Relaxed structures: I-42m NiSi3P4(102) on Pca21 HfO2(110)

1 cell of NiSi3P4(102) on 2 of HfO2(110), with [010] along [001]; the film is strained by −0.8% and −2.3% in the plane and +1.4% along its normal. The learned potential PET-MAD placed the film on the substrate, for up to three pairs of terminations. DFT then relaxed up to 6 Å on each side of the interface, with the rest of the substrate held and the rest of the film rigid, and the same atoms of each slab alone.

The interface (40 Hf, 13 Ni, 80 O, 52 P and 39 Si atoms), relaxed in r2SCAN+rVV10:
224
Lattice="5.0371 0 0 0 14.4806 0 0 0 56" pbc="T T F"
O 3.401 0.472 7.328
O 1.214 3.314 7.296
O 3.401 7.713 7.328
O 1.214 10.554 7.296
O 3.82 3.242 7.472
O 3.82 10.482 7.472
Hf 0.032 4.904 7.739
Hf 0.032 12.144 7.739
Hf 4.978 1.577 7.773
O 0.848 6.813 7.819
Hf 4.978 8.818 7.773
O 0.848 14.053 7.819
O 3.265 5.319 8.631
O 3.265 12.559 8.631
Hf 2.527 3.36 9.049
Hf 2.527 10.6 9.049
Hf 2.541 7.155 9.072
Hf 2.541 14.396 9.072
O 1.272 1.675 9.398
O 1.272 8.915 9.398
O 3.815 1.631 9.507
O 0.751 4.509 9.499
O 3.815 8.872 9.507
O 0.751 11.749 9.499
O 3.223 3.944 10.92
O 1.259 6.786 10.873
O 3.223 11.184 10.92
O 1.259 14.026 10.873
O 3.778 6.698 11.014
O 3.778 13.939 11.014
Hf 0.021 1.244 11.186
Hf 0.021 8.484 11.186
Hf 5.015 5.037 11.332
Hf 5.015 12.277 11.332
O 0.703 3.073 11.782
O 0.703 10.313 11.782
O 3.213 1.577 12.226
O 3.213 8.817 12.226
Hf 2.522 6.875 12.732
Hf 2.522 14.115 12.732
Hf 2.522 3.377 12.86
Hf 2.522 10.617 12.86
O 1.261 5.201 13.005
O 1.261 12.441 13.005
O 0.694 0.687 13.08
O 3.779 5.086 13.116
O 0.694 7.927 13.08
O 3.779 12.326 13.116
O 1.261 3.036 14.521
O 1.261 10.276 14.521
O 3.213 0.195 14.556
O 3.779 2.921 14.631
O 3.213 7.435 14.556
O 3.779 10.162 14.631
Hf 0.003 4.745 14.777
Hf 0.003 11.985 14.777
Hf 0.003 1.247 14.905
Hf 0.003 8.488 14.905
O 0.694 6.545 15.411
O 0.694 13.785 15.411
O 3.213 5.05 15.843
O 3.213 12.291 15.843
Hf 2.522 3.107 16.349
Hf 2.522 10.348 16.349
Hf 2.522 6.85 16.477
Hf 2.522 14.091 16.477
O 1.261 1.434 16.622
O 1.261 8.674 16.622
O 3.779 1.319 16.733
O 0.694 4.16 16.697
O 3.779 8.559 16.733
O 0.694 11.401 16.697
O 1.261 6.509 18.138
O 1.261 13.749 18.138
O 3.213 3.668 18.173
O 3.779 6.394 18.248
O 3.213 10.908 18.173
O 3.779 13.635 18.248
Hf 0.003 0.978 18.394
Hf 0.003 8.218 18.394
Hf 0.003 4.721 18.522
Hf 0.003 11.961 18.522
O 0.695 2.772 19.046
O 0.689 10.022 19.056
O 3.217 1.288 19.469
O 3.225 8.523 19.468
Hf 2.515 6.587 19.969
Hf 2.519 13.845 19.956
Hf 2.503 3.078 20.112
Hf 2.516 10.308 20.117
O 1.267 4.897 20.236
O 1.272 12.189 20.198
O 3.793 4.749 20.345
O 0.751 7.685 20.324
O 3.786 12.005 20.315
O 0.732 0.458 20.369
O 3.768 2.627 21.827
O 3.299 6.944 21.76
O 3.821 9.894 21.796
O 3.375 14.138 21.762
O 1.301 10.207 21.906
Hf 5.033 11.775 21.909
O 1.233 2.809 21.971
Hf 4.984 4.519 22.012
Hf 5.004 0.941 22.248
Hf 5.01 8.197 22.172
O 0.75 6.222 22.65
O 0.813 13.52 22.68
O 3.373 4.708 23.245
O 3.51 11.923 23.213
Hf 2.571 2.83 23.634
O 3.536 0.997 23.732
O 3.677 8.255 23.727
Hf 2.627 10.002 23.702
Hf 2.608 13.631 23.71
Hf 2.493 6.635 23.757
O 1.228 8.456 23.762
O 1.097 1.227 24.22
O 1.126 4.175 24.398
O 1.416 11.615 24.513
Si 0.314 0.952 25.729
Ni 0.74 8.135 25.673
Si 0.389 4.521 25.85
P 4.326 6.431 25.787
P 4.261 9.896 25.846
P 4.22 13.536 25.837
P 4.031 2.76 25.936
Si 0.467 11.713 25.888
P 1.736 8.163 27.531
P 1.663 0.855 27.575
Si 3.072 6.378 27.63
Ni 2.993 13.667 27.624
P 1.653 4.618 27.732
Si 3.059 9.981 27.7
P 1.823 11.874 27.684
Si 2.839 2.738 27.818
P 4.16 13.59 29.421
Si 0.447 0.912 29.501
P 4.284 2.826 29.545
Ni 0.472 4.562 29.519
P 4.278 6.306 29.515
Si 0.506 8.173 29.485
Si 0.49 11.812 29.499
P 4.228 10.001 29.626
P 1.67 4.57 31.29
P 1.758 11.74 31.347
P 1.67 0.957 31.441
Si 2.984 2.763 31.364
Si 2.996 6.386 31.364
P 1.761 8.268 31.381
Ni 3.001 10.005 31.365
Si 2.995 13.622 31.365
P 4.188 10.005 33.141
Ni 0.482 0.959 33.216
P 4.277 2.695 33.198
Si 0.477 4.576 33.216
Si 0.466 8.198 33.214
Si 0.477 11.821 33.215
P 4.279 13.703 33.232
P 4.189 6.392 33.292
P 1.67 0.96 34.991
P 1.758 8.13 35.049
Si 2.996 2.776 35.066
P 1.761 4.658 35.083
Ni 3.001 6.395 35.067
Si 2.995 10.011 35.067
P 1.67 11.827 35.143
Si 2.984 13.634 35.066
P 4.188 6.395 36.843
Si 0.477 0.966 36.918
Si 0.466 4.588 36.916
Si 0.477 8.211 36.917
P 4.279 10.093 36.934
Ni 0.482 11.83 36.918
P 4.277 13.565 36.9
P 4.189 2.782 36.994
P 1.67 11.83 38.694
P 1.761 1.048 38.785
Ni 3.001 2.784 38.769
P 1.758 4.52 38.751
Si 2.995 6.401 38.769
P 1.67 8.217 38.844
Si 2.984 10.023 38.767
Si 2.996 13.646 38.767
P 4.188 2.785 40.544
Si 0.466 0.978 40.618
Si 0.477 4.601 40.618
P 4.279 6.483 40.636
Ni 0.482 8.22 40.62
P 4.277 9.955 40.602
Si 0.477 11.836 40.62
P 4.189 13.652 40.695
P 1.67 8.22 42.395
P 1.758 0.91 42.453
Si 2.995 2.791 42.471
P 1.67 4.607 42.547
Si 2.984 6.413 42.469
Si 2.996 10.036 42.469
P 1.761 11.918 42.487
Ni 3.001 13.655 42.471
Ni 0.409 4.602 44.247
Si 0.433 0.955 44.321
P 4.237 2.831 44.343
P 4.276 6.388 44.318
Si 0.524 8.257 44.318
P 4.158 13.603 44.273
P 4.224 10.053 44.38
Si 0.529 11.842 44.351
P 1.676 4.551 45.949
P 1.597 0.989 46.247
Si 2.915 6.4 46.162
P 1.78 8.375 46.191
P 1.813 11.692 46.201
Si 3.052 2.739 46.288
Si 3.005 13.679 46.291
Ni 3.358 10.006 46.418
Si 4.9 8.439 47.386
Si 4.89 11.634 47.398
Ni 4.895 1.004 47.468
Si 0.373 4.647 47.763
P 4.069 6.455 48.062
P 4.139 2.897 48.21
P 4.139 13.57 48.155
P 4.305 10.019 48.73

The strained slab of I-42m NiSi3P4(102) alone (13 Ni, 52 P and 39 Si atoms), relaxed in r2SCAN+rVV10:
104
Lattice="5.0371 0 0 0 14.4806 0 0 0 38.4" pbc="T T F"
P 4.132 13.566 7.423
P 3.978 10.008 7.913
P 4.216 6.144 7.959
P 4.139 2.665 8.146
Ni 4.72 8.108 8.725
Si 4.802 11.919 8.704
Si 4.846 0.624 8.768
Si 0.008 4.494 9.191
Ni 3.29 13.564 9.693
Si 3.092 6.593 9.801
Si 2.942 9.898 9.831
P 1.497 8.169 9.872
P 1.726 11.903 9.931
P 1.713 0.688 9.961
Si 2.877 2.656 9.971
P 1.917 4.628 10.188
Ni 0.333 4.525 11.671
P 4.127 13.531 11.725
Si 0.433 0.84 11.825
P 4.21 2.717 11.822
P 4.165 6.327 11.796
Si 0.369 8.184 11.815
Si 0.439 11.758 11.781
P 4.072 10 11.86
P 1.569 4.53 13.58
P 1.658 11.701 13.637
P 1.57 0.917 13.731
Si 2.884 2.724 13.654
Si 2.896 6.346 13.654
P 1.66 8.229 13.671
Ni 2.9 9.965 13.656
Si 2.895 13.582 13.655
P 4.088 9.966 15.431
Ni 0.382 0.92 15.507
P 4.176 2.655 15.488
Si 0.376 4.537 15.506
Si 0.365 8.159 15.505
Si 0.377 11.781 15.505
P 4.179 13.664 15.522
P 4.088 6.353 15.582
P 1.569 0.92 17.282
P 1.658 8.091 17.339
Si 2.896 2.736 17.356
P 1.66 4.618 17.373
Ni 2.9 6.355 17.357
Si 2.895 9.972 17.357
P 1.57 11.788 17.433
Si 2.884 13.594 17.355
P 4.088 6.355 19.133
Si 0.376 0.926 19.208
Si 0.365 4.549 19.206
Si 0.377 8.171 19.207
P 4.179 10.054 19.224
Ni 0.382 11.79 19.208
P 4.176 13.526 19.19
P 4.088 2.742 19.284
P 1.658 4.48 21.041
P 1.569 11.791 20.984
P 1.66 1.008 21.075
Ni 2.9 2.745 21.059
Si 2.895 6.362 21.059
P 1.57 8.178 21.135
Si 2.884 9.984 21.058
Si 2.896 13.606 21.058
P 4.088 2.745 22.834
Si 0.365 0.938 22.908
Si 0.377 4.561 22.909
P 4.179 6.444 22.926
Ni 0.382 8.18 22.91
P 4.176 9.916 22.892
Si 0.376 11.797 22.91
P 4.088 13.613 22.985
P 1.658 0.87 24.743
P 1.569 8.18 24.685
Si 2.895 2.751 24.761
P 1.57 4.567 24.837
Si 2.884 6.374 24.759
Si 2.896 9.996 24.759
P 1.66 11.879 24.777
Ni 2.9 13.615 24.761
Ni 0.308 4.562 26.537
Si 0.332 0.915 26.611
P 4.137 2.792 26.633
P 4.176 6.348 26.608
Si 0.424 8.217 26.608
Si 0.428 11.802 26.641
P 4.057 13.563 26.563
P 4.124 10.014 26.67
P 1.575 4.511 28.239
P 1.496 0.949 28.537
Si 2.815 6.361 28.452
P 1.679 8.335 28.481
P 1.712 11.653 28.491
Si 2.951 2.699 28.578
Si 2.904 13.639 28.581
Ni 3.258 9.967 28.708
Si 4.8 8.399 29.676
Si 4.79 11.594 29.689
Ni 4.795 0.965 29.758
Si 0.273 4.608 30.053
P 3.969 6.415 30.352
P 4.039 13.531 30.445
P 4.039 2.858 30.5
P 4.204 9.98 31.02

The interface (40 Hf, 13 Ni, 80 O, 52 P and 39 Si atoms), relaxed in r2SCAN+rVV10:
224
Lattice="5.0371 0 0 0 14.4806 0 0 0 56" pbc="T T F"
O 2.795 5.448 6.862
O 2.795 12.689 6.862
Hf 2.341 3.586 7.628
Hf 2.341 10.826 7.628
O 1.345 1.646 7.749
O 3.802 1.599 7.746
O 3.802 8.839 7.746
O 1.345 8.886 7.749
Hf 2.594 7.216 7.795
Hf 2.594 14.456 7.795
O 0.573 4.338 7.907
O 0.573 11.579 7.907
O 1.236 6.777 9.249
O 1.236 14.017 9.249
O 3.14 4.017 9.333
O 3.14 11.258 9.333
Hf 0.006 1.331 9.371
O 3.785 6.713 9.403
Hf 0.006 8.572 9.371
O 3.785 13.953 9.403
Hf 0.004 5.002 9.689
Hf 0.004 12.242 9.689
O 0.665 3.06 10.21
O 0.665 10.3 10.21
O 3.188 1.602 10.565
O 3.188 8.843 10.565
Hf 2.492 6.926 11.147
Hf 2.492 14.167 11.147
Hf 2.506 3.368 11.278
Hf 2.506 10.608 11.278
O 1.266 5.207 11.401
O 1.266 12.447 11.401
O 0.689 0.696 11.455
O 3.778 5.075 11.503
O 0.689 7.936 11.455
O 3.778 12.315 11.503
O 1.261 3.036 12.916
O 1.261 10.276 12.916
O 3.213 0.195 12.951
O 3.779 2.921 13.026
O 3.213 7.435 12.951
O 3.779 10.162 13.026
Hf 0.003 4.745 13.172
Hf 0.003 11.985 13.172
Hf 0.003 1.247 13.3
Hf 0.003 8.488 13.3
O 0.694 6.545 13.806
O 0.694 13.785 13.806
O 3.213 5.05 14.238
O 3.213 12.291 14.238
Hf 2.522 3.107 14.744
Hf 2.522 10.348 14.744
Hf 2.522 6.85 14.872
Hf 2.522 14.091 14.872
O 1.261 1.434 15.018
O 1.261 8.674 15.018
O 3.779 1.319 15.128
O 0.694 4.16 15.092
O 3.779 8.559 15.128
O 0.694 11.401 15.092
O 1.261 6.509 16.533
O 1.261 13.749 16.533
O 3.213 3.668 16.569
O 3.779 6.394 16.643
O 3.213 10.908 16.569
O 3.779 13.635 16.643
Hf 0.003 0.978 16.789
Hf 0.003 8.218 16.789
Hf 0.003 4.721 16.917
Hf 0.003 11.961 16.917
O 0.694 2.778 17.423
O 0.694 10.018 17.423
O 3.213 1.283 17.855
O 3.213 8.523 17.855
Hf 2.522 6.581 18.361
Hf 2.522 13.821 18.361
Hf 2.522 3.083 18.489
Hf 2.522 10.323 18.489
O 1.261 4.907 18.635
O 1.261 12.147 18.635
O 0.694 0.393 18.71
O 3.779 4.792 18.745
O 0.694 7.634 18.71
O 3.779 12.032 18.745
O 1.23 2.77 20.167
O 3.202 7.12 20.165
O 3.786 9.879 20.247
O 1.263 9.972 20.192
O 3.188 14.359 20.194
O 3.768 2.62 20.271
Hf 0.009 4.458 20.412
Hf 0.014 11.702 20.432
Hf 5 0.932 20.532
Hf 0.009 8.222 20.52
O 0.674 6.292 21.016
O 0.678 13.5 21.049
O 3.238 4.758 21.385
O 3.257 11.973 21.483
Hf 2.493 2.826 21.99
Hf 2.511 6.514 22.007
Hf 2.555 10.089 22.021
O 3.681 8.233 22.207
Hf 2.485 13.765 22.174
O 1.173 1.211 22.273
O 3.697 0.979 22.367
O 1.185 8.378 22.368
O 0.886 11.247 22.428
O 0.891 4.16 22.459
O 3.55 3.206 23.584
O 3.804 6.241 23.61
O 3.765 10.181 23.649
O 3.889 13.34 23.64
Hf 4.773 8.248 23.922
O 1.286 13.63 23.927
Hf 4.96 0.695 23.993
Hf 4.808 4.531 24.183
Hf 5.034 11.823 24.215
O 0.947 6.582 24.748
O 0.757 2.535 24.856
O 0.912 9.781 24.891
Ni 1.567 13.491 25.889
P 3.094 0.774 26.003
Si 1.818 2.609 26.145
Si 1.854 6.339 26.129
P 3.033 11.803 26.111
P 3.029 4.491 26.177
P 3.225 8.116 26.185
Si 1.867 9.927 26.236
P 0.562 13.536 27.776
Si 4.242 0.862 27.924
Ni 4.321 4.526 27.932
P 0.472 2.737 27.963
P 0.56 6.234 27.96
Si 4.257 11.758 27.957
Si 4.421 8.121 28.096
P 0.611 9.984 28.106
P 3.147 4.472 29.728
Si 1.781 2.689 29.796
Si 1.826 6.284 29.83
P 3.038 11.698 29.825
Si 1.774 13.563 29.776
P 3.111 0.892 29.897
P 3.017 8.2 29.855
Ni 1.821 9.951 29.855
P 0.604 9.942 31.596
Ni 4.31 0.896 31.671
P 0.516 2.631 31.653
Si 4.316 4.513 31.671
P 0.604 6.329 31.747
Si 4.327 8.135 31.67
Si 4.315 11.758 31.67
P 0.513 13.64 31.687
P 3.123 0.896 33.447
Si 1.796 2.712 33.521
P 3.032 4.595 33.538
Ni 1.792 6.331 33.523
P 3.034 8.067 33.504
Si 1.797 9.948 33.522
Si 1.808 13.57 33.521
P 3.122 11.764 33.598
P 0.604 6.331 35.298
Si 4.316 0.902 35.373
P 0.604 2.718 35.449
Si 4.327 4.525 35.371
Si 4.315 8.147 35.372
P 0.513 10.03 35.389
Ni 4.31 11.766 35.373
P 0.516 13.502 35.355
P 3.123 11.767 37.148
P 3.032 0.984 37.24
Ni 1.792 2.721 37.224
P 3.034 4.456 37.206
Si 1.797 6.338 37.224
Si 1.808 9.96 37.222
Si 1.796 13.582 37.223
P 3.122 8.154 37.3
P 0.604 2.721 38.999
Si 4.327 0.914 39.073
Si 4.315 4.537 39.074
P 0.513 6.419 39.091
Ni 4.31 8.156 39.075
P 0.516 9.892 39.057
Si 4.316 11.773 39.075
P 0.604 13.589 39.151
P 3.034 0.846 40.908
Si 1.797 2.727 40.926
Si 1.808 6.35 40.924
P 3.123 8.156 40.85
Si 1.796 9.972 40.924
P 3.032 11.855 40.942
Ni 1.792 13.591 40.926
P 3.122 4.543 41.002
P 0.604 13.592 42.701
Si 4.315 0.927 42.776
P 0.513 2.809 42.793
Ni 4.31 4.546 42.777
P 0.516 6.281 42.759
Si 4.316 8.163 42.777
Si 4.327 11.785 42.775
P 0.604 9.979 42.852
P 3.153 4.494 44.579
Si 1.841 6.327 44.627
P 3.074 8.203 44.649
Ni 1.865 9.973 44.553
P 3.035 11.759 44.624
Si 1.749 13.628 44.624
P 3.087 0.944 44.686
Si 1.745 2.733 44.657
P 0.598 9.923 46.255
P 0.461 2.583 46.507
Si 4.396 11.772 46.468
P 0.494 13.747 46.497
Si 4.306 4.57 46.597
P 0.677 6.361 46.553
Si 4.259 8.111 46.594
Ni 3.953 0.897 46.724
Si 2.421 2.525 47.704
Si 2.411 13.81 47.692
Ni 2.416 6.376 47.774
Si 1.901 10.019 48.069
P 3.241 11.826 48.368
P 3.172 4.461 48.462
P 3.172 8.269 48.516
P 3.006 0.91 49.036
